Relaxed point defects in ScGa3N4 (Cm)

Each is one defect in a periodic cell, named by the atoms that it adds and removes. Nearby atoms may have rearranged, and its site needn't be the most stable one. Unless it was free, the lattice is the bulk crystal's, which may come from another functional.

One interstitial Au atom (AuGa27N36Sc9, charge +3), loosely relaxed in r2SCAN:
73
Lattice="0 -9.7899 0 9.2355 0 4.9782 -8.6454 -4.8949 4.9918" pbc="T T T"
N 0.048 -4.891 1.146
N 0.055 -8.166 1.202
N 0.167 -1.618 1.204
N 2.306 -6.56 1.861
Ga 1.707 -4.756 2.117
Ga 1.882 -1.651 2.08
Ga 1.671 -8.356 2.222
Ga -1.323 -1.616 2.406
Ga -1.361 -8.15 2.513
Ga -1.333 -4.923 2.468
Ga 5.354 -6.532 2.999
N -1.143 -3.256 3.442
N -1.241 -9.814 3.523
N 4.751 -1.658 3.494
N 4.839 -8.255 3.624
N -1.204 -6.519 3.552
N 4.84 -4.835 3.619
Ga -5.52 -11.31 3.72
N -4.504 -9.723 3.864
N -4.457 -12.988 3.995
N -4.523 -6.504 3.992
N 1.434 -4.889 4.03
N 1.462 -1.635 4.001
N 1.376 -8.226 4.099
Ga 0.425 -9.847 4.526
Ga -5.5 -8.138 4.478
Ga 0.472 -6.537 4.536
Ga -5.49 -4.897 4.514
Ga 0.5 -3.25 4.475
Ga 6.446 -1.634 4.456
Ga 6.526 -8.293 4.611
Ga 6.525 -4.763 4.616
Sc -2.503 -3.397 4.927
Sc -2.716 -9.848 4.958
Sc 3.265 -8.166 4.97
Sc -2.697 -6.591 4.989
Sc 9.193 -6.534 4.962
Sc -8.594 -4.914 4.975
Sc 3.289 -4.884 4.988
Sc 3.303 -1.634 4.971
Au -4.722 -11.832 5.961
N -2.55 -11.551 6.171
N 3.4 -9.799 6.189
N -2.585 -8.244 6.176
N 3.407 -6.527 6.163
N -2.566 -4.96 6.191
N 3.443 -3.248 6.235
N 0.133 -3.319 6.438
N 6.152 -1.602 6.437
N 0.103 -9.805 6.475
N -5.801 -8.187 6.477
N 6.167 -8.109 6.507
N 0.166 -6.55 6.497
N -5.805 -4.89 6.508
N 6.154 -4.896 6.53
Ga 5.191 -9.718 6.947
Ga -0.69 -11.464 7.044
Ga -0.857 -8.161 7.042
Ga 5.228 -3.25 6.971
Ga 5.119 -6.51 7.055
Ga -0.837 -4.954 7.054
Ga 1.853 -9.707 7.344
Ga -4.035 -8.189 7.429
Ga 1.934 -6.526 7.412
Ga -4.022 -4.913 7.44
Ga 1.884 -3.335 7.362
N 1.907 -11.42 8.363
N 2.063 -8.153 8.471
N 2.089 -4.889 8.48
N -1.361 -11.428 8.914
N -1.195 -8.12 8.964
N -1.179 -4.938 8.97
Sc 0.623 -8.121 9.944

One interstitial Au atom (AuGa27N36Sc9, charge +1), loosely relaxed in r2SCAN:
73
Lattice="0 -9.7899 0 9.2355 0 4.9782 -8.6454 -4.8949 4.9918" pbc="T T T"
N -0.136 -8.268 1.139
N -0.098 -4.828 1.18
N 0.107 -1.642 1.247
N 2.795 -0.057 1.51
Ga 1.53 -8.381 2.032
Ga 1.668 -4.831 2.019
Ga 1.838 -1.684 2.102
Au 3.607 -7.092 2.299
Ga -1.453 -8.186 2.513
Ga -1.417 -4.902 2.547
Ga -1.377 -1.661 2.468
N -1.27 -9.821 3.545
N -1.233 -6.556 3.545
N 4.714 -1.634 3.519
N 4.874 -8.191 3.591
N -1.268 -3.269 3.58
N 4.956 -4.747 3.668
N 1.41 -4.922 3.94
N -4.579 -13.039 4.001
N -4.558 -9.83 3.985
N 1.362 -8.215 3.964
N -4.531 -6.542 4.002
N 1.409 -1.663 4.015
Ga -5.614 -11.424 4.327
Ga 0.421 -9.828 4.51
Ga -5.483 -8.177 4.513
Ga 0.458 -6.554 4.499
Ga -5.501 -4.916 4.519
Ga 0.45 -3.302 4.495
Ga 6.399 -1.62 4.505
Ga 6.563 -8.221 4.648
Ga 6.611 -4.707 4.744
Sc 3.25 -8.188 4.938
Sc 3.297 -4.94 4.893
Sc -2.738 -13.014 5.03
Sc -2.721 -9.809 4.998
Sc -8.605 -8.119 4.975
Sc -2.702 -6.533 4.991
Sc 3.252 -1.669 4.988
Sc -8.524 -11.429 5.055
N -6.494 -11.386 6.074
N 3.417 -9.8 6.147
N 3.367 -6.552 6.141
N 3.409 -3.338 6.141
N -2.261 -11.395 6.179
N -2.576 -8.173 6.195
N -2.593 -4.888 6.185
N 0.217 -9.725 6.471
N -5.815 -8.204 6.506
N 6.07 -8.163 6.531
N 0.15 -6.533 6.476
N 0.219 -3.359 6.463
N 6.105 -1.652 6.483
N 6.095 -4.903 6.592
Ga -0.484 -11.442 7.02
Ga -0.836 -8.151 7.05
Ga -0.853 -4.912 7.037
Ga 5.114 -9.814 7.051
Ga 5.073 -6.536 7.06
Ga 5.098 -3.274 7.071
Ga 1.954 -9.742 7.377
Ga -4.028 -8.159 7.449
Ga 1.918 -6.543 7.407
Ga -4.034 -4.927 7.442
Ga 1.955 -3.359 7.376
Ga -2.923 -11.193 7.9
N 1.931 -11.444 8.313
N 2.091 -8.165 8.488
N 2.067 -4.931 8.5
N -1.257 -11.386 8.972
N -1.176 -8.057 8.979
N -1.268 -4.92 8.954
Sc 0.553 -4.987 9.91

One interstitial Au atom (AuGa27N36Sc9, charge +2, atomic moments summing to 0.8 μB), loosely relaxed in r2SCAN:
73
Lattice="0 -9.7899 0 9.2355 0 4.9782 -8.6454 -4.8949 4.9918" pbc="T T T"
N 0.048 -8.141 1.178
N -0.087 -4.791 1.182
N 0.115 -1.582 1.239
Ga 1.628 -4.743 2.065
Ga 1.836 -1.716 2.105
Ga 1.555 -8.599 2.193
Au 3.523 -7.117 2.254
Ga -1.404 -8.147 2.485
Ga -1.418 -4.887 2.541
Ga -1.375 -1.649 2.462
N -1.255 -9.794 3.517
N 4.822 -8.177 3.532
N -1.227 -6.542 3.545
N 4.723 -1.646 3.527
N -1.268 -3.251 3.576
N 4.919 -4.777 3.66
N -4.578 -13.06 3.995
N -4.545 -9.819 3.965
N -4.528 -6.55 4.003
N 7.366 -6.509 3.983
N 1.402 -4.925 3.961
N 1.405 -1.673 4.018
N 7.38 -0.016 3.977
N 1.367 -8.244 4.055
Ga -5.586 -11.43 4.209
Ga 0.398 -9.86 4.548
Ga -5.487 -8.182 4.506
Ga 0.45 -6.554 4.515
Ga -5.505 -4.933 4.505
Ga 0.437 -3.308 4.508
Ga 6.404 -1.62 4.514
Ga 6.511 -8.226 4.616
Ga 6.57 -4.695 4.737
Sc 3.284 -4.944 4.913
Sc -2.742 -13.038 5.025
Sc -8.565 -11.361 4.999
Sc -2.717 -9.818 4.981
Sc 3.265 -8.184 4.964
Sc -2.699 -6.549 4.991
Sc 3.256 -1.672 4.987
N -6.33 -11.134 5.999
N 3.409 -3.334 6.147
N -2.3 -11.415 6.169
N 3.427 -9.806 6.153
N -2.586 -8.196 6.192
N 3.372 -6.553 6.16
N -2.587 -4.907 6.186
N 0.19 -9.752 6.489
N -5.805 -8.198 6.504
N 6.098 -8.161 6.514
N 0.146 -6.55 6.488
N -5.815 -5.003 6.513
N 0.202 -3.379 6.466
N 6.11 -1.657 6.486
N 6.093 -4.907 6.591
Ga -0.52 -11.469 7
Ga 5.138 -9.809 7.036
Ga -0.856 -4.936 7.046
Ga -0.852 -8.163 7.052
Ga 5.08 -6.537 7.063
Ga 5.103 -3.281 7.066
Ga 1.945 -9.753 7.371
Ga 1.913 -6.559 7.418
Ga -4.019 -4.951 7.44
Ga 1.941 -3.372 7.369
Ga -4.026 -8.17 7.454
Ga -2.942 -11.215 7.897
N 1.928 -11.461 8.305
N 2.08 -8.182 8.494
N 2.051 -4.947 8.509
N -1.196 -8.068 8.975
Sc 0.613 -8.074 9.946
Sc 0.567 -4.905 9.93
